Relaxed crystal structures

Li6FeH8 (Fm-3m), relaxed in r2SCAN:
{"group": "Fm-3m", "cell": {"a": 7.796}, "sites": [["Li", "24d", 0, 0.25, 0.25], ["Fe", "4a", 0, 0, 0], ["H", "8c", 0.25, 0.25, 0.25], ["H", "24e", 0.2099, 0, 0]]}

Li5AlH8 (Cmmm), relaxed in r2SCAN:
{"group": "Cmmm", "cell": {"a": 5.68, "b": 7.928, "c": 5.642}, "sites": [["Li", "2a", 0, 0, 0], ["Li", "8m", 0.25, 0.25, 0.2384], ["Al", "2d", 0, 0, 0.5], ["H", "4i", 0, 0.236, 0], ["H", "4j", 0, 0.2231, 0.5], ["H", "8o", 0.2104, 0, 0.2775]]}

LiPtH3 (Pm-3m), relaxed in r2SCAN:
{"group": "Pm-3m", "cell": {"a": 3.51}, "sites": [["Li", "1a", 0, 0, 0], ["Pt", "1b", 0.5, 0.5, 0.5], ["H", "3c", 0, 0.5, 0.5]]}

Li2MgH4 (Cmmm), relaxed in r2SCAN:
{"group": "Cmmm", "cell": {"a": 5.791, "b": 8.33, "c": 2.935}, "sites": [["Mg", "2a", 0, 0, 0], ["Li", "4f", 0.25, 0.25, 0.5], ["H", "4i", 0, 0.2313, 0], ["H", "4h", 0.2198, 0, 0.5]]}

Li6MgH8 (Fm-3m), relaxed in r2SCAN:
{"group": "Fm-3m", "cell": {"a": 8.15}, "sites": [["Li", "24d", 0, 0.25, 0.25], ["Mg", "4a", 0, 0, 0], ["H", "8c", 0.25, 0.25, 0.25], ["H", "24e", 0.2357, 0, 0]]}
